Relaxed structures from a DFT study of these cases, among others:
- tricarbonyl(trimethylenemethane)ruthenium adsorbed on a full inhibitor layer of ethanol (bound by EtOH → C2H5O* + ½ H2; 5.7 per nm²) on bare Ru(0001)
- the reaction Ru(tmm)(CO)3 → C7H5O3Ru* + H* (by C-H scission; Ru(tmm)(CO)3 = tricarbonyl(trimethylenemethane)ruthenium) at a full inhibitor layer of ethanol (bound by EtOH → C2H5O* + ½ H2; 5.7 per nm²) on bare Ru(0001)
- the reaction Ru(tmm)(CO)3 → Ru(tmm)(CO)2* + CO* (Ru(tmm)(CO)3 = tricarbonyl(trimethylenemethane)ruthenium) at a full inhibitor layer of ethanol (bound by EtOH → C2H5O* + ½ H2; 5.7 per nm²) on bare Ru(0001)
- the reaction [C2H5O]* + Ru(tmm)(CO)3 → [C2H5O]Ru(tmm)(CO)2* + CO (Ru(tmm)(CO)3 = tricarbonyl(trimethylenemethane)ruthenium) at a full inhibitor layer of ethanol (bound by EtOH → C2H5O* + ½ H2; 5.7 per nm²) on bare Ru(0001)
- tricarbonyl(trimethylenemethane)ruthenium adsorbed on a full inhibitor layer of ethanol (bound by EtOH → C2H5O* + ½ H2; 5.7 per nm²), less one molecule per cell, on bare Ru(0001)
- the reaction [C2H5O]* + Ru(tmm)(CO)3 → [C2H5O]Ru(tmm)(CO)2* + CO (Ru(tmm)(CO)3 = tricarbonyl(trimethylenemethane)ruthenium) at a full inhibitor layer of ethanol (bound by EtOH → C2H5O* + ½ H2; 5.7 per nm²), less one molecule per cell, on bare Ru(0001)
- the reaction Ru(tmm)(CO)3 → Ru(tmm)(CO)2* + CO* (Ru(tmm)(CO)3 = tricarbonyl(trimethylenemethane)ruthenium) at a full inhibitor layer of ethanol (bound by EtOH → C2H5O* + ½ H2; 5.7 per nm²), less one molecule per cell, on bare Ru(0001)
- the reaction Ru(tmm)(CO)3 → Ru(tmm)(CO)3* (between the inhibitors; Ru(tmm)(CO)3 = tricarbonyl(trimethylenemethane)ruthenium) at a full inhibitor layer of ethanol (bound by EtOH → C2H5O* + ½ H2; 5.7 per nm²), less one molecule per cell, on bare Ru(0001)

They can include metastable forms and reference structures, such as a clean host or a free molecule. Learned potentials proposed many of the starting structures, and made any amorphous part.

A slab (C23H46O11Ru101), relaxed in r2SCAN+rVV10 with the first 50 atoms held:
181
Lattice="13.485 0 0 -6.7425 11.6784 0 0 0 27.5" pbc="T T F"
Ru 0 1.557 6
Ru 2.697 1.557 6
Ru 5.394 1.557 6
Ru 8.091 1.557 6
Ru 10.788 1.557 6
Ru -1.349 3.893 6
Ru 1.348 3.893 6
Ru 4.045 3.893 6
Ru 6.742 3.893 6
Ru 9.439 3.893 6
Ru -2.697 6.229 6
Ru 0 6.229 6
Ru 2.697 6.229 6
Ru 5.394 6.229 6
Ru 8.091 6.229 6
Ru -4.046 8.564 6
Ru -1.349 8.564 6
Ru 1.348 8.564 6
Ru 4.045 8.564 6
Ru 6.742 8.564 6
Ru -5.394 10.9 6
Ru -2.697 10.9 6
Ru 0 10.9 6
Ru 2.697 10.9 6
Ru 5.394 10.9 6
Ru 1.348 0.779 8.126
Ru 4.045 0.779 8.126
Ru 6.742 0.779 8.126
Ru 9.439 0.779 8.126
Ru 12.136 0.779 8.126
Ru 0 3.114 8.126
Ru 2.697 3.114 8.126
Ru 5.394 3.114 8.126
Ru 8.091 3.114 8.126
Ru 10.788 3.114 8.126
Ru -1.349 5.45 8.126
Ru 1.348 5.45 8.126
Ru 4.045 5.45 8.126
Ru 6.742 5.45 8.126
Ru 9.439 5.45 8.126
Ru -2.697 7.786 8.126
Ru 0 7.786 8.126
Ru 2.697 7.786 8.126
Ru 5.394 7.786 8.126
Ru 8.091 7.786 8.126
Ru -4.046 10.121 8.126
Ru -1.349 10.121 8.126
Ru 1.348 10.121 8.126
Ru 4.045 10.121 8.126
Ru 6.742 10.121 8.126
Ru 0.024 1.542 10.247
Ru 2.688 1.559 10.238
Ru 8.084 1.564 10.247
Ru 4.041 3.899 10.241
Ru 6.75 3.89 10.233
Ru 9.446 3.891 10.208
Ru 0.001 6.224 10.22
Ru 2.7 6.224 10.245
Ru 5.396 6.239 10.224
Ru -4.049 8.566 10.226
Ru -1.328 8.578 10.249
Ru 4.053 8.555 10.235
Ru 6.742 8.572 10.248
Ru 0 10.907 10.24
Ru 2.703 10.906 10.247
Ru 5.388 1.54 10.256
Ru 10.791 1.557 10.263
Ru -1.37 3.885 10.255
Ru 1.356 3.899 10.265
Ru -2.714 6.214 10.277
Ru 8.094 6.232 10.267
Ru 1.334 8.565 10.25
Ru -5.394 10.906 10.283
Ru -2.685 10.911 10.253
Ru 5.388 10.889 10.268
Ru 4.023 0.808 12.3
Ru 6.786 0.765 12.303
Ru 9.351 0.775 12.322
Ru 12.122 0.823 12.274
Ru -0.037 3.085 12.288
Ru 2.693 3.095 12.292
Ru 5.429 3.142 12.287
Ru 8.123 3.146 12.254
Ru -1.28 5.478 12.288
Ru 1.315 5.465 12.304
Ru 3.997 5.476 12.301
Ru -0.006 7.737 12.291
Ru -2.674 7.792 12.279
Ru 2.708 7.834 12.277
Ru -3.996 10.103 12.283
Ru -1.372 10.129 12.307
Ru 1.359 10.077 12.284
Ru 4.018 10.105 12.301
Ru 6.764 10.187 12.328
Ru 1.368 0.729 12.449
Ru 10.778 3.111 12.404
Ru 6.671 5.428 12.367
Ru 9.446 5.46 12.425
Ru 8.105 7.736 12.405
Ru 5.445 7.838 12.37
C 9.355 7.03 13.812
O 2.835 1.719 13.906
O -1.237 2.251 13.866
O 9.478 3.918 13.895
O -0.022 6.147 13.908
O 2.567 9.243 13.861
O 8.028 0.487 14.014
H 5.559 3.305 14.119
O -6.136 11.216 14.063
C 6.135 4.324 14.203
O -2.106 10.089 14.164
C 3.907 5.455 14.424
C 5.526 8.402 14.39
Ru 6.694 6.92 14.623
H 7.031 4.034 14.747
H 3.293 4.593 14.699
H 7.912 2.371 14.825
O -3.484 7.203 14.818
H 3.442 6.342 14.853
H -5.181 9.559 14.854
H -4.234 11.045 14.88
C 5.278 5.257 14.959
H -1.248 8.395 14.995
O 5.079 9.299 15.039
C -5.24 10.639 15.032
H 5.739 0.961 15.07
C 7.848 1.328 15.145
H 1.237 8.367 15.116
H 5.088 11.519 15.132
C -1.002 1.876 15.224
H 4.151 2.519 15.238
C 9.988 3.939 15.241
H -2.593 4.546 15.219
H -0.44 4.619 15.184
C -0.361 5.71 15.234
C 2.231 8.815 15.181
C -1.402 9.46 15.22
H 0.032 1.54 15.271
C 3.192 1.994 15.266
H 1.646 3.491 15.292
H -0.41 9.922 15.299
H 10.527 0.99 15.41
H 10.26 2.915 15.488
H -1.35 6.123 15.465
H 2.941 8.035 15.473
C 11.566 0.761 15.649
H 3.358 1.038 15.773
C 6.522 1.064 15.826
H 8.672 1.153 15.847
H -1.109 2.768 15.852
H 1.579 10.722 15.896
C 2.168 2.842 16.001
H 8.61 5.432 15.952
H 1.655 5.877 15.993
C 5.675 5.758 16.216
C 7.469 7.545 16.196
C 2.264 9.933 16.189
C 9.027 4.478 16.269
C 0.634 6.1 16.304
H 3.269 10.339 16.277
H 6.543 0.147 16.415
C -5.719 10.896 16.444
H 6.265 1.893 16.493
H 1.427 2.246 16.527
H 8.217 3.779 16.486
H -3.121 9.089 16.463
C -2.162 9.604 16.522
H 0.562 7.154 16.566
H 6.782 10.453 16.599
H 0.97 0.284 16.663
H 11.649 0.59 16.726
H 2.671 3.477 16.734
H 6.42 5.236 16.806
H 4.96 6.343 16.786
H -2.335 10.658 16.753
H -5.023 10.44 17.149
H 9.575 4.653 17.199
H 0.419 5.516 17.204
O 7.933 7.875 17.202
H 1.956 9.544 17.165
H -1.586 9.165 17.342

A slab (C23H46O11Ru101), relaxed in r2SCAN+rVV10 with the first 50 atoms held:
181
Lattice="13.485 0 0 -6.7425 11.6784 0 0 0 27.5" pbc="T T F"
Ru 0 1.557 6
Ru 2.697 1.557 6
Ru 5.394 1.557 6
Ru 8.091 1.557 6
Ru 10.788 1.557 6
Ru -1.349 3.893 6
Ru 1.348 3.893 6
Ru 4.045 3.893 6
Ru 6.742 3.893 6
Ru 9.439 3.893 6
Ru -2.697 6.229 6
Ru 0 6.229 6
Ru 2.697 6.229 6
Ru 5.394 6.229 6
Ru 8.091 6.229 6
Ru -4.046 8.564 6
Ru -1.349 8.564 6
Ru 1.348 8.564 6
Ru 4.045 8.564 6
Ru 6.742 8.564 6
Ru -5.394 10.9 6
Ru -2.697 10.9 6
Ru 0 10.9 6
Ru 2.697 10.9 6
Ru 5.394 10.9 6
Ru 1.348 0.779 8.126
Ru 4.045 0.779 8.126
Ru 6.742 0.779 8.126
Ru 9.439 0.779 8.126
Ru 12.136 0.779 8.126
Ru 0 3.114 8.126
Ru 2.697 3.114 8.126
Ru 5.394 3.114 8.126
Ru 8.091 3.114 8.126
Ru 10.788 3.114 8.126
Ru -1.349 5.45 8.126
Ru 1.348 5.45 8.126
Ru 4.045 5.45 8.126
Ru 6.742 5.45 8.126
Ru 9.439 5.45 8.126
Ru -2.697 7.786 8.126
Ru 0 7.786 8.126
Ru 2.697 7.786 8.126
Ru 5.394 7.786 8.126
Ru 8.091 7.786 8.126
Ru -4.046 10.121 8.126
Ru -1.349 10.121 8.126
Ru 1.348 10.121 8.126
Ru 4.045 10.121 8.126
Ru 6.742 10.121 8.126
Ru 0.018 1.544 10.238
Ru 2.682 1.546 10.241
Ru 5.394 1.554 10.249
Ru 8.088 1.569 10.243
Ru 4.057 3.905 10.237
Ru 9.437 3.883 10.215
Ru 0.004 6.231 10.217
Ru 5.379 6.231 10.246
Ru -4.049 8.562 10.218
Ru -1.329 8.563 10.242
Ru -0.007 10.897 10.246
Ru 2.717 10.882 10.244
Ru 10.796 1.559 10.268
Ru -1.359 3.892 10.26
Ru 1.351 3.899 10.273
Ru 6.738 3.866 10.254
Ru -2.706 6.223 10.268
Ru 2.701 6.228 10.258
Ru 8.112 6.245 10.258
Ru 1.343 8.564 10.277
Ru 4.047 8.573 10.252
Ru 6.754 8.561 10.27
Ru -5.395 10.898 10.275
Ru -2.697 10.91 10.257
Ru 5.386 10.882 10.267
Ru 9.391 0.737 12.282
Ru 4.054 0.823 12.297
Ru 6.782 0.758 12.293
Ru 12.166 0.789 12.291
Ru -0.028 3.082 12.277
Ru 2.754 3.117 12.282
Ru 5.367 3.091 12.309
Ru 8.097 3.121 12.289
Ru 6.705 5.438 12.289
Ru 9.467 5.392 12.313
Ru -1.292 5.489 12.297
Ru 1.352 5.461 12.322
Ru 3.999 5.47 12.291
Ru 0.016 7.742 12.321
Ru -2.708 7.835 12.31
Ru 2.722 7.77 12.289
Ru -4.035 10.087 12.305
Ru -1.377 10.085 12.309
Ru 6.755 10.139 12.303
Ru 1.316 10.15 12.295
Ru 1.368 0.761 12.363
Ru 10.806 3.104 12.423
Ru 5.403 7.746 12.359
Ru 8.024 7.732 12.433
Ru 4.041 10.101 12.377
H 9.448 6.965 13.324
O -1.24 2.304 13.847
O 9.324 3.884 13.831
O -2.66 9.314 13.849
O 8.045 0.062 13.869
O 4.036 2.435 13.878
O 0.006 6.171 13.859
C 6.804 6.931 13.871
H 6.843 5.746 14.069
O 1.524 0.894 14.338
O 3.995 10.163 14.358
H 2.056 9.55 14.702
H 3.266 8.283 14.774
H -4.906 10.608 14.84
H 6.891 11.117 14.821
C 6.018 7.449 14.968
C 3.088 9.347 15.036
H 5.884 0.988 15.114
H 2.88 4.566 15.07
C -5.573 11.453 15.093
H 7.141 2.219 15.193
C 9.174 4.029 15.243
H 7.3 9.128 15.222
C 7.853 0.191 15.277
C -1.148 2.31 15.272
C 3.941 2.705 15.284
H 1.851 3.137 15.278
H -2.402 4.952 15.328
H 4.93 5.611 15.344
C -0.003 6.036 15.282
C -2.719 9.075 15.255
H 8.124 4.28 15.429
H 9.742 6.092 15.436
H 10.456 1.33 15.455
H -0.094 2.159 15.514
H 0.181 4.981 15.515
H -2.077 8.217 15.484
H -3.752 8.797 15.489
H 11.813 0.236 15.575
C 6.831 1.25 15.588
H 4.889 3.149 15.608
H -1.449 3.299 15.625
C 2.779 3.614 15.598
H -1.003 6.303 15.635
H 2.022 6.692 15.55
H 8.82 0.414 15.731
H 9.381 3.062 15.711
C 5.122 6.609 15.733
H 0.803 7.973 15.669
C 6.438 8.639 15.655
H 0.788 10.896 15.664
H -2.83 11.175 15.659
H 3.819 1.746 15.796
C 10.092 5.107 15.752
H -1.215 10.478 15.836
C 11.466 1.231 15.855
C 1.023 6.931 15.915
C -2.276 10.301 16.009
H 5.699 9.305 16.073
H 4.262 7.076 16.194
C 3.163 9.542 16.548
C 1.246 0.031 16.591
H 6.678 1.34 16.667
H 2.737 3.81 16.674
H 10.161 5.085 16.842
H 3.159 10.606 16.787
H 2.228 0.423 16.861
H 0.493 0.745 16.923
H 11.425 1.31 16.945
Ru 6.924 6.908 16.923
H 1.006 6.814 17.002
H 2.303 9.081 17.038
H 4.06 9.11 16.987
H -2.445 10.176 17.08
H -5.653 10.775 17.136
C 7.055 5.092 17.53
C 8.658 7.464 17.534
O 7.061 4.017 17.938
O -3.825 7.8 17.987
C 5.977 7.562 18.392
O 5.409 7.942 19.315

A slab (C23H46O11Ru101), relaxed in r2SCAN+rVV10 with the first 50 atoms held:
181
Lattice="13.485 0 0 -6.7425 11.6784 0 0 0 27.5" pbc="T T F"
Ru 0 1.557 6
Ru 2.697 1.557 6
Ru 5.394 1.557 6
Ru 8.091 1.557 6
Ru 10.788 1.557 6
Ru -1.349 3.893 6
Ru 1.348 3.893 6
Ru 4.045 3.893 6
Ru 6.742 3.893 6
Ru 9.439 3.893 6
Ru -2.697 6.229 6
Ru 0 6.229 6
Ru 2.697 6.229 6
Ru 5.394 6.229 6
Ru 8.091 6.229 6
Ru -4.046 8.564 6
Ru -1.349 8.564 6
Ru 1.348 8.564 6
Ru 4.045 8.564 6
Ru 6.742 8.564 6
Ru -5.394 10.9 6
Ru -2.697 10.9 6
Ru 0 10.9 6
Ru 2.697 10.9 6
Ru 5.394 10.9 6
Ru 1.348 0.779 8.126
Ru 4.045 0.779 8.126
Ru 6.742 0.779 8.126
Ru 9.439 0.779 8.126
Ru 12.136 0.779 8.126
Ru 0 3.114 8.126
Ru 2.697 3.114 8.126
Ru 5.394 3.114 8.126
Ru 8.091 3.114 8.126
Ru 10.788 3.114 8.126
Ru -1.349 5.45 8.126
Ru 1.348 5.45 8.126
Ru 4.045 5.45 8.126
Ru 6.742 5.45 8.126
Ru 9.439 5.45 8.126
Ru -2.697 7.786 8.126
Ru 0 7.786 8.126
Ru 2.697 7.786 8.126
Ru 5.394 7.786 8.126
Ru 8.091 7.786 8.126
Ru -4.046 10.121 8.126
Ru -1.349 10.121 8.126
Ru 1.348 10.121 8.126
Ru 4.045 10.121 8.126
Ru 6.742 10.121 8.126
Ru 0.019 1.558 10.232
Ru 2.684 1.555 10.241
Ru 5.388 1.556 10.244
Ru 8.083 1.571 10.241
Ru 4.052 3.904 10.242
Ru 9.437 3.886 10.224
Ru 0.003 6.228 10.217
Ru 5.376 6.231 10.249
Ru -4.051 8.559 10.213
Ru -1.329 8.563 10.237
Ru -0.007 10.901 10.241
Ru 2.717 10.884 10.245
Ru 10.789 1.561 10.265
Ru -1.358 3.89 10.259
Ru 1.351 3.9 10.276
Ru 6.733 3.869 10.259
Ru -2.709 6.221 10.266
Ru 2.699 6.226 10.258
Ru 8.113 6.245 10.262
Ru 1.341 8.563 10.279
Ru 4.046 8.575 10.257
Ru 6.749 8.567 10.289
Ru -5.393 10.894 10.265
Ru -2.69 10.912 10.254
Ru 5.385 10.874 10.276
Ru 1.334 0.722 12.318
Ru 9.374 0.746 12.28
Ru 4.043 0.817 12.299
Ru 6.77 0.762 12.288
Ru 12.136 0.808 12.267
Ru -0.029 3.07 12.289
Ru 2.733 3.096 12.298
Ru 5.353 3.091 12.312
Ru 8.094 3.128 12.289
Ru 6.703 5.439 12.289
Ru 9.467 5.403 12.326
Ru -1.296 5.48 12.294
Ru 1.348 5.459 12.326
Ru 3.993 5.463 12.293
Ru 0.012 7.737 12.316
Ru -2.707 7.83 12.301
Ru 2.716 7.767 12.291
Ru -4.025 10.083 12.281
Ru -1.372 10.079 12.304
Ru 1.314 10.149 12.289
Ru 10.79 3.11 12.405
Ru 5.387 7.746 12.36
Ru 8.03 7.736 12.436
Ru 4.016 10.105 12.385
Ru 6.803 10.188 12.354
H 9.457 6.964 13.343
O 9.3 3.9 13.845
O 8.045 0.12 13.864
O -1.223 2.293 13.861
O 4.02 2.393 13.901
O -0.004 6.145 13.862
C 6.802 6.955 13.874
O -2.568 9.291 13.862
H 6.843 5.787 14.09
O -5.986 11.528 14.113
O 3.86 10.207 14.361
H 3.119 8.321 14.738
H 1.912 9.591 14.685
H 2.673 0.085 14.855
C 5.884 7.506 14.851
H 6.966 2.277 15.042
H 7.013 9.31 15.042
C 2.946 9.383 15.018
H -4.709 10.129 14.954
H 2.754 4.446 15.119
C -4.979 11.187 15.072
H 5.891 0.895 15.226
C -0.907 2.164 15.246
C 9.051 4.051 15.24
H -1.679 7.998 15.176
C -2.362 8.852 15.204
C 7.957 0.379 15.265
H 0.074 1.694 15.289
C 3.931 2.656 15.307
H 1.807 2.968 15.307
H 8.064 4.516 15.337
H 4.898 5.62 15.286
C 0.007 5.927 15.274
H 0.291 4.884 15.444
H -3.356 5.891 15.448
H 11.44 0.359 15.465
C 6.21 8.749 15.498
H 8.926 0.759 15.597
C 6.831 1.329 15.569
H 4.846 3.17 15.619
C 2.713 3.483 15.637
H -1.01 6.072 15.645
C 5.03 6.641 15.641
H 1.978 6.708 15.584
H -3.328 8.5 15.575
H -0.829 10.267 15.645
H 8.997 3.055 15.688
H -0.835 3.169 15.675
H -2.394 4.429 15.745
H 0.681 7.903 15.738
H 3.895 1.695 15.834
H 1.048 11.105 15.776
C 10.115 4.891 15.891
H 5.417 9.354 15.903
C 11.563 1.321 15.97
H 10.599 1.829 16.007
C 0.963 6.869 15.951
H 4.147 7.075 16.088
C -1.786 9.949 16.062
H -2.449 10.815 16.103
C 3.014 9.555 16.535
C -5.431 11.438 16.5
H 6.764 1.525 16.643
H 1.254 0.825 16.729
H 2.653 3.659 16.715
H 7.077 10.989 16.683
Ru 6.835 7.069 16.789
H 3.084 10.616 16.779
H 11.891 1.145 16.998
H 9.928 4.983 16.963
H 0.951 6.716 17.033
H 3.873 9.057 16.983
H 2.118 9.154 17.011
H -1.627 9.586 17.079
H -4.716 10.985 17.192
C 7.034 5.274 17.442
C 8.535 7.706 17.424
O 7.054 4.214 17.888
O -3.994 8.086 17.939
C 5.891 7.718 18.258
O 5.332 8.093 19.189

A slab (C16H40O8Ru100), relaxed in r2SCAN+rVV10 with the first 50 atoms held:
164
Lattice="13.485 0 0 -6.7425 11.6784 0 0 0 25" pbc="T T F"
Ru 0 1.557 6
Ru 2.697 1.557 6
Ru 5.394 1.557 6
Ru 8.091 1.557 6
Ru 10.788 1.557 6
Ru -1.349 3.893 6
Ru 1.348 3.893 6
Ru 4.045 3.893 6
Ru 6.742 3.893 6
Ru 9.439 3.893 6
Ru -2.697 6.229 6
Ru 0 6.229 6
Ru 2.697 6.229 6
Ru 5.394 6.229 6
Ru 8.091 6.229 6
Ru -4.046 8.564 6
Ru -1.349 8.564 6
Ru 1.348 8.564 6
Ru 4.045 8.564 6
Ru 6.742 8.564 6
Ru -5.394 10.9 6
Ru -2.697 10.9 6
Ru 0 10.9 6
Ru 2.697 10.9 6
Ru 5.394 10.9 6
Ru 1.348 0.779 8.126
Ru 4.045 0.779 8.126
Ru 6.742 0.779 8.126
Ru 9.439 0.779 8.126
Ru 12.136 0.779 8.126
Ru 0 3.114 8.126
Ru 2.697 3.114 8.126
Ru 5.394 3.114 8.126
Ru 8.091 3.114 8.126
Ru 10.788 3.114 8.126
Ru -1.349 5.45 8.126
Ru 1.348 5.45 8.126
Ru 4.045 5.45 8.126
Ru 6.742 5.45 8.126
Ru 9.439 5.45 8.126
Ru -2.697 7.786 8.126
Ru 0 7.786 8.126
Ru 2.697 7.786 8.126
Ru 5.394 7.786 8.126
Ru 8.091 7.786 8.126
Ru -4.046 10.121 8.126
Ru -1.349 10.121 8.126
Ru 1.348 10.121 8.126
Ru 4.045 10.121 8.126
Ru 6.742 10.121 8.126
Ru 0.019 1.559 10.231
Ru 2.687 1.556 10.248
Ru -1.355 3.907 10.242
Ru 4.053 3.908 10.242
Ru 0.002 6.228 10.222
Ru -4.06 8.558 10.236
Ru -1.333 8.563 10.247
Ru -0.009 10.902 10.247
Ru 2.715 10.889 10.246
Ru 5.399 1.555 10.251
Ru 8.081 1.576 10.255
Ru 10.774 1.558 10.252
Ru 1.358 3.902 10.281
Ru 6.743 3.879 10.261
Ru 9.429 3.896 10.26
Ru -2.709 6.219 10.274
Ru 2.697 6.221 10.265
Ru 5.386 6.23 10.263
Ru 8.103 6.239 10.254
Ru 1.339 8.565 10.265
Ru 4.053 8.578 10.25
Ru 6.744 8.564 10.258
Ru -5.39 10.899 10.26
Ru -2.692 10.913 10.256
Ru 5.385 10.883 10.27
Ru 1.319 0.724 12.322
Ru 4.041 0.823 12.313
Ru 6.77 0.759 12.316
Ru 9.389 0.761 12.298
Ru 12.114 0.822 12.263
Ru -0.025 3.087 12.29
Ru 2.737 3.104 12.302
Ru 5.351 3.104 12.313
Ru 10.832 3.101 12.294
Ru 9.411 5.415 12.344
Ru -1.322 5.472 12.297
Ru 1.335 5.458 12.327
Ru 4.036 5.478 12.297
Ru 6.703 5.479 12.28
Ru -2.727 7.816 12.29
Ru 0.012 7.756 12.318
Ru 2.728 7.783 12.298
Ru 5.416 7.763 12.29
Ru 8.06 7.78 12.304
Ru -4.009 10.088 12.295
Ru -1.382 10.083 12.311
Ru 1.321 10.157 12.287
Ru 6.789 10.152 12.331
Ru 8.106 3.179 12.353
Ru 4.038 10.085 12.374
O -1.301 2.373 13.848
O 4.053 2.383 13.889
O -0.049 6.171 13.852
O -2.644 9.292 13.877
O 1.352 11.644 13.85
O -6.302 11.482 14.001
O 8.741 4.293 14.074
H 2.812 8.187 14.256
H 6.911 5.273 14.44
O 3.989 9.934 14.37
H 5.282 7.628 14.759
H -4.578 10.688 14.803
C 7.822 4.886 14.97
H 8.751 6.815 15.027
C 3.477 8.803 14.964
C -5.54 11.098 15.135
H 2.597 4.241 15.173
H 11.227 0.371 15.319
C -1.252 2.266 15.266
C 4.011 2.63 15.296
C -0.176 5.985 15.262
C -2.414 9.142 15.274
H -1.358 10.997 15.302
C 1.331 11.582 15.275
H 10.167 1.793 15.43
H 1.864 2.65 15.396
H -1.576 8.446 15.392
H 7.064 9.166 15.37
H 6.486 1.334 15.465
H -0.27 1.861 15.535
H 8.103 2.035 15.512
H 0.025 4.93 15.474
H -1.218 6.197 15.53
C 4.532 7.87 15.528
H 4.86 3.276 15.552
H 0.725 10.715 15.562
H 2.356 11.406 15.609
H 1.416 0.326 15.723
C 11.123 1.372 15.748
H -1.346 3.275 15.684
C 2.706 3.283 15.689
H 7.447 4.109 15.651
C 8.455 6.028 15.731
H 0.625 7.923 15.734
H -3.306 8.683 15.719
C 7.503 1.183 15.836
H 4.143 1.673 15.813
H 1.815 6.614 15.756
H 2.756 9.083 15.752
H 4.087 6.927 15.861
C -2.088 10.47 15.921
C 0.786 6.877 16.006
C 7.201 10.077 15.959
H -2.97 11.103 16.014
H 6.214 10.452 16.237
H 9.347 5.686 16.261
H 5.048 8.339 16.367
H 7.749 6.45 16.452
H 11.128 1.298 16.839
H 2.669 3.45 16.77
H 7.485 1.153 16.929
H 7.762 9.832 16.866
H -1.663 10.318 16.917
H 0.65 6.767 17.085

A slab (C23H46O11Ru101), relaxed in r2SCAN+rVV10 with the first 50 atoms held:
181
Lattice="13.485 0 0 -6.7425 11.6784 0 0 0 27.5" pbc="T T F"
Ru 0 1.557 6
Ru 2.697 1.557 6
Ru 5.394 1.557 6
Ru 8.091 1.557 6
Ru 10.788 1.557 6
Ru -1.349 3.893 6
Ru 1.348 3.893 6
Ru 4.045 3.893 6
Ru 6.742 3.893 6
Ru 9.439 3.893 6
Ru -2.697 6.229 6
Ru 0 6.229 6
Ru 2.697 6.229 6
Ru 5.394 6.229 6
Ru 8.091 6.229 6
Ru -4.046 8.564 6
Ru -1.349 8.564 6
Ru 1.348 8.564 6
Ru 4.045 8.564 6
Ru 6.742 8.564 6
Ru -5.394 10.9 6
Ru -2.697 10.9 6
Ru 0 10.9 6
Ru 2.697 10.9 6
Ru 5.394 10.9 6
Ru 1.348 0.779 8.126
Ru 4.045 0.779 8.126
Ru 6.742 0.779 8.126
Ru 9.439 0.779 8.126
Ru 12.136 0.779 8.126
Ru 0 3.114 8.126
Ru 2.697 3.114 8.126
Ru 5.394 3.114 8.126
Ru 8.091 3.114 8.126
Ru 10.788 3.114 8.126
Ru -1.349 5.45 8.126
Ru 1.348 5.45 8.126
Ru 4.045 5.45 8.126
Ru 6.742 5.45 8.126
Ru 9.439 5.45 8.126
Ru -2.697 7.786 8.126
Ru 0 7.786 8.126
Ru 2.697 7.786 8.126
Ru 5.394 7.786 8.126
Ru 8.091 7.786 8.126
Ru -4.046 10.121 8.126
Ru -1.349 10.121 8.126
Ru 1.348 10.121 8.126
Ru 4.045 10.121 8.126
Ru 6.742 10.121 8.126
Ru 8.104 1.57 10.247
Ru 10.781 1.552 10.248
Ru -1.349 3.891 10.233
Ru 4.046 3.893 10.202
Ru -0.003 6.225 10.224
Ru 5.396 6.227 10.234
Ru 8.115 6.22 10.24
Ru -4.052 8.561 10.242
Ru -1.333 8.556 10.249
Ru 6.745 8.577 10.243
Ru -2.709 10.91 10.247
Ru 0.005 10.893 10.248
Ru 2.718 10.89 10.245
Ru 0.023 1.563 10.258
Ru 2.696 1.575 10.251
Ru 5.376 1.574 10.271
Ru 1.368 3.889 10.29
Ru 6.724 3.876 10.294
Ru 9.435 3.9 10.255
Ru -2.703 6.213 10.258
Ru 2.688 6.237 10.275
Ru 1.347 8.57 10.267
Ru 4.045 8.578 10.26
Ru -5.379 10.908 10.261
Ru 5.387 10.902 10.273
Ru 4.07 0.729 12.346
Ru 9.409 0.74 12.312
Ru 6.772 0.766 12.255
Ru 12.113 0.814 12.286
Ru 8.131 3.113 12.295
Ru 10.828 3.084 12.277
Ru -1.316 5.486 12.278
Ru 1.3 5.481 12.313
Ru 4.046 5.538 12.288
Ru 6.762 5.484 12.275
Ru -2.723 7.832 12.279
Ru -0.002 7.757 12.309
Ru 2.697 7.812 12.302
Ru 5.443 7.762 12.268
Ru 8.032 7.75 12.289
Ru -4.004 10.055 12.303
Ru -1.343 10.095 12.266
Ru 6.765 10.125 12.286
Ru 1.34 10.162 12.298
Ru 1.378 0.736 12.37
Ru 0.004 3.086 12.373
Ru 2.646 3.093 12.401
Ru 9.463 5.424 12.362
Ru 4.081 10.085 12.374
Ru 5.467 3.039 12.453
C 4.021 3.978 13.535
O 12.06 2.454 13.875
O -0.229 6.305 13.872
O 6.708 6.999 13.888
O 1.401 11.591 13.914
O -2.983 9.08 13.97
H 7.102 10.284 14.314
C 4.548 0.184 14.407
O 1.381 0.389 14.419
O 4.173 4.811 14.444
O 9.507 5.398 14.358
H 2.663 8.446 14.438
O 4.206 9.849 14.362
H -1.259 11.285 14.417
H 6.729 1.745 14.504
C 5.817 2.343 14.504
H 4.313 7.8 14.584
H 12.828 0.034 14.664
H 8.881 3.449 14.688
C 4.643 1.541 14.826
H 7.621 4.679 14.792
H -3.035 11.314 14.808
Ru 1.668 2.435 14.93
C 3.69 8.661 14.875
C -6.421 11.267 14.88
C 8.679 4.493 15.031
H -4.731 8.985 15.042
H 5.939 3.228 15.126
H 11.073 3.8 15.071
H -3.728 7.534 15.113
C -3.701 8.629 15.13
H 10.004 1.515 15.183
C 11.644 2.875 15.189
C -0.688 6.496 15.218
H -1.77 6.656 15.181
C 6.811 7.218 15.301
H -0.238 8.584 15.318
H 1.221 10.124 15.337
C 1.613 11.143 15.266
C 1.834 4.202 15.377
H 2.692 11.088 15.408
H 6.564 8.273 15.474
H 7.857 7.067 15.568
H 1.116 7.514 15.737
C 10.841 1.778 15.835
C 3.62 2.043 15.757
H -0.944 3.108 15.763
H -0.499 5.57 15.767
C 0.043 7.661 15.834
O 1.899 5.249 15.864
H 11.441 0.879 15.99
H 6.196 5.279 16.048
H 4.886 6.434 15.96
C 5.945 6.331 16.167
H 6.623 0.293 16.293
C 7.712 0.33 16.328
H 8.029 1.371 16.256
H 3.953 2.943 16.27
C 7.16 10.905 16.348
C 3.57 8.678 16.392
C -3.091 9.117 16.427
H 3.392 1.252 16.475
C 8.888 4.583 16.535
H -2.057 8.797 16.519
H -3.119 10.204 16.518
C 0.997 2.321 16.647
H 6.399 10.157 16.576
H -5.344 10.5 16.594
H 2.903 9.462 16.745
H 10.45 2.1 16.802
H 9.935 4.424 16.796
H 3.196 7.717 16.75
H 4.556 8.842 16.833
H 8.599 5.57 16.901
H -0.195 7.754 16.896
H 0.228 0.089 16.983
H 8.28 3.838 17.055
H 6.127 6.609 17.21
H -3.653 8.691 17.263
H 1.286 11.632 17.306
O 0.649 2.416 17.748
